Relaxed structures from a DFT study of the Σ3 (112)[1-10] symmetric tilt grain boundary in fluorite NiSi2

They can include metastable forms and reference structures, such as a clean host or a free molecule. Learned potentials proposed many of the starting structures, and made any amorphous part.

One form of the boundary (22 Ni and 44 Si atoms), relaxed in r2SCAN:
66
Lattice="3.8085 0 0 0 9.329 0 0 0 24.4841" pbc="T T T"
Si 2.856 2.341 1.029
Ni 2.856 4.679 1.048
Si 2.856 7.006 1.097
Ni 0.952 1.553 2.099
Si 0.952 3.896 2.13
Si 0.952 8.566 2.168
Si 2.856 0.825 3.29
Si 2.856 5.453 3.256
Ni 2.856 7.815 3.304
Si 0.952 2.325 4.266
Ni 0.952 4.672 4.258
Si 0.952 7 4.326
Ni 2.856 1.613 5.524
Si 2.856 3.983 5.524
Si 2.856 8.563 5.524
Si 0.952 7 6.722
Si 0.952 2.325 6.782
Ni 0.952 4.672 6.79
Ni 2.856 7.815 7.744
Si 2.856 0.825 7.758
Si 2.856 5.453 7.792
Ni 0.952 1.553 8.949
Si 0.952 3.896 8.918
Si 0.952 8.566 8.88
Si 2.856 2.341 10.019
Ni 2.856 4.679 10
Si 2.856 7.006 9.951
Si 0.952 0.777 11.123
Si 0.952 5.439 11.101
Ni 0.952 7.765 11.061
Ni 2.856 1.564 12.229
Si 2.856 3.89 12.189
Si 2.856 8.552 12.167
Si 0.952 2.323 13.339
Ni 0.952 4.65 13.29
Si 0.952 6.988 13.271
Ni 2.856 7.776 14.341
Si 2.856 0.763 14.41
Si 2.856 5.433 14.372
Ni 0.952 1.514 15.546
Si 0.952 3.876 15.498
Si 0.952 8.504 15.532
Ni 2.856 4.657 16.5
Si 2.856 7.004 16.508
Si 2.856 2.329 16.568
Si 0.952 0.766 17.766
Si 0.952 5.346 17.766
Ni 0.952 7.716 17.766
Si 2.856 2.329 18.964
Ni 2.856 4.657 19.032
Si 2.856 7.004 19.024
Ni 0.952 1.514 19.986
Si 0.952 3.876 20.034
Si 0.952 8.504 20
Si 2.856 0.763 21.122
Si 2.856 5.433 21.16
Ni 2.856 7.776 21.191
Si 0.952 2.323 22.193
Ni 0.952 4.65 22.242
Si 0.952 6.988 22.261
Ni 2.856 1.564 23.303
Si 2.856 3.89 23.343
Si 2.856 8.552 23.365
Si 0.952 0.777 24.409
Si 0.952 5.439 24.431
Ni 0.952 7.765 24.471

One form of the boundary (46 Ni and 92 Si atoms), relaxed in r2SCAN:
138
Lattice="7.6171 0 0 3.8085 9.329 0 0 0 25.9877" pbc="T T T"
Si 3.769 0.59 0.788
Si 7.657 0.59 0.788
Ni 3.742 2.924 0.811
Ni 7.684 2.924 0.811
Si 3.776 5.272 0.848
Si 7.65 5.272 0.848
Ni 9.521 9.143 1.747
Si 5.713 2.164 1.772
Si 9.521 6.854 1.867
Ni 5.713 9.086 1.878
Si 5.713 6.807 1.975
Si 1.904 2.155 2.127
Si 3.723 3.774 2.99
Si 7.702 3.774 2.99
Ni 3.719 6.106 3.047
Ni 7.707 6.106 3.047
Si 3.786 8.439 3.046
Si 7.64 8.439 3.046
Si 5.713 0.755 3.806
Ni 5.713 3.072 3.811
Si 5.713 5.341 3.971
Si 1.904 0.724 4.124
Si 9.521 4.992 4.254
Ni 3.908 0.186 5.057
Ni 7.518 0.186 5.057
Si 3.761 2.496 5.166
Si 7.665 2.496 5.166
Si 3.14 7.143 5.19
Si 8.286 7.143 5.19
Ni 1.904 3.555 6.104
Si 5.713 1.016 6.265
Ni 5.713 3.32 6.284
Si 5.713 5.684 6.263
Si 3.778 4.214 7.207
Si 7.648 4.214 7.207
Si 3.865 8.844 7.22
Si 7.561 8.844 7.22
Ni 3.863 6.527 7.293
Ni 7.563 6.527 7.293
Si 1.904 2.621 8.203
Si 9.521 7.246 8.257
Si 5.713 7.332 8.34
Ni 5.713 0.245 8.397
Ni 1.904 0.311 8.412
Si 5.713 2.588 8.379
Si 3.811 1.049 9.402
Si 7.615 1.049 9.402
Si 3.814 5.703 9.404
Si 7.611 5.703 9.404
Ni 3.826 3.373 9.453
Ni 7.6 3.373 9.453
Si 1.904 4.117 10.477
Si 5.713 4.158 10.533
Ni 9.521 6.441 10.495
Si 5.713 8.809 10.521
Si 9.521 8.753 10.498
Ni 5.713 6.488 10.568
Ni 3.831 0.222 11.6
Ni 7.595 0.222 11.6
Si 3.824 2.557 11.612
Si 7.601 2.557 11.612
Si 3.776 7.221 11.614
Si 7.65 7.221 11.614
Si 1.904 0.997 12.642
Si 5.713 1.011 12.707
Ni 1.904 3.307 12.665
Si 9.521 5.621 12.66
Si 5.713 5.664 12.73
Ni 5.713 3.351 12.751
Si 3.776 4.057 13.842
Si 7.65 4.057 13.842
Ni 3.742 6.405 13.805
Ni 7.684 6.405 13.805
Si 3.769 8.739 13.782
Si 7.657 8.739 13.782
Ni 1.904 0.186 14.741
Si 5.713 7.165 14.766
Ni 5.713 0.243 14.872
Si 1.904 2.475 14.861
Si 5.713 2.522 14.968
Si 9.521 7.174 15.121
Si 3.786 0.89 16.04
Si 7.64 0.89 16.04
Ni 3.719 3.223 16.04
Ni 7.707 3.223 16.04
Si 3.723 5.555 15.983
Si 7.702 5.555 15.983
Ni 5.713 6.257 16.805
Si 5.713 8.574 16.8
Si 5.713 3.988 16.965
Si 9.521 8.605 17.118
Si 1.904 4.337 17.248
Ni 3.908 9.143 18.051
Ni 7.518 9.143 18.051
Si 3.14 2.186 18.184
Si 8.286 2.186 18.184
Si 3.761 6.833 18.16
Si 7.665 6.833 18.16
Ni 9.521 5.774 19.098
Si 5.713 3.645 19.257
Ni 5.713 6.009 19.278
Si 5.713 8.313 19.258
Si 3.865 0.485 20.214
Si 7.561 0.485 20.214
Si 3.778 5.115 20.201
Si 7.648 5.115 20.201
Ni 3.863 2.802 20.286
Ni 7.563 2.802 20.286
Si 9.521 6.708 21.197
Si 5.713 1.997 21.334
Si 1.904 2.083 21.251
Si 5.713 6.741 21.373
Ni 9.521 9.018 21.406
Ni 5.713 9.084 21.391
Si 3.814 3.626 22.397
Si 7.611 3.626 22.397
Ni 3.826 5.956 22.447
Ni 7.6 5.956 22.447
Si 3.811 8.28 22.396
Si 7.615 8.28 22.396
Si 5.713 0.52 23.514
Si 1.904 0.576 23.492
Ni 1.904 2.888 23.489
Si 5.713 5.171 23.527
Si 9.521 5.212 23.471
Ni 5.713 2.841 23.561
Si 3.776 2.108 24.608
Si 7.65 2.108 24.608
Si 3.824 6.772 24.605
Si 7.601 6.772 24.605
Ni 3.831 9.107 24.594
Ni 7.595 9.107 24.594
Si 9.521 8.332 25.636
Si 1.904 3.708 25.654
Si 5.713 3.665 25.724
Ni 5.713 5.978 25.745
Ni 9.521 6.022 25.659
Si 5.713 8.318 25.7

The cleaved cell (22 Ni and 44 Si atoms), relaxed in r2SCAN:
66
Lattice="3.8085 0 0 0 9.329 0 0 0 37.4841" pbc="T T F"
Si 2.859 3.915 7.202
Si 2.859 8.602 7.188
Ni 2.859 1.587 7.293
Si 0.955 7.156 8.022
Si 0.955 2.419 8.146
Ni 0.955 4.789 8.237
Si 2.859 0.795 9.343
Si 2.859 5.507 9.282
Ni 2.859 7.814 9.424
Si 0.955 3.943 10.349
Si 0.955 8.574 10.43
Ni 0.955 1.6 10.454
Si 2.859 2.337 11.531
Ni 2.859 4.66 11.515
Si 2.859 6.994 11.523
Si 0.955 0.781 12.623
Si 0.955 5.429 12.604
Ni 0.955 7.772 12.638
Si 2.859 3.868 13.691
Si 2.859 8.536 13.726
Ni 2.859 1.54 13.756
Ni 0.955 4.629 14.799
Si 0.955 6.969 14.813
Si 0.955 2.295 14.857
Si 2.859 0.731 15.932
Si 2.859 5.395 15.898
Ni 2.859 7.738 15.893
Si 0.955 3.842 17.014
Ni 0.955 1.475 17.066
Si 0.955 8.463 17.072
Ni 2.859 4.612 18.027
Si 2.859 6.961 18.048
Si 2.859 2.284 18.096
Si 0.955 0.734 19.293
Si 0.955 5.306 19.293
Ni 0.955 7.678 19.302
Si 2.859 2.301 20.495
Ni 2.859 4.625 20.565
Si 2.859 6.977 20.559
Ni 0.955 1.482 21.513
Si 0.955 8.475 21.527
Si 0.955 3.852 21.57
Si 2.859 0.75 22.656
Si 2.859 5.412 22.693
Ni 2.859 7.759 22.719
Si 0.955 2.317 23.718
Ni 0.955 4.644 23.77
Si 0.955 6.981 23.8
Ni 2.859 1.572 24.82
Si 2.859 3.902 24.898
Si 2.859 8.554 24.895
Si 0.955 0.787 25.943
Si 0.955 5.453 25.977
Ni 0.955 7.777 25.977
Si 2.859 2.37 27.043
Ni 2.859 4.727 27.063
Si 2.859 7.066 27.148
Ni 0.955 1.603 28.044
Si 0.955 3.913 28.162
Si 0.955 8.625 28.213
Ni 2.859 7.909 29.262
Si 2.859 5.538 29.356
Si 2.859 0.944 29.462
Ni 0.955 4.702 30.212
Si 0.955 2.385 30.294
Si 0.955 7.034 30.296
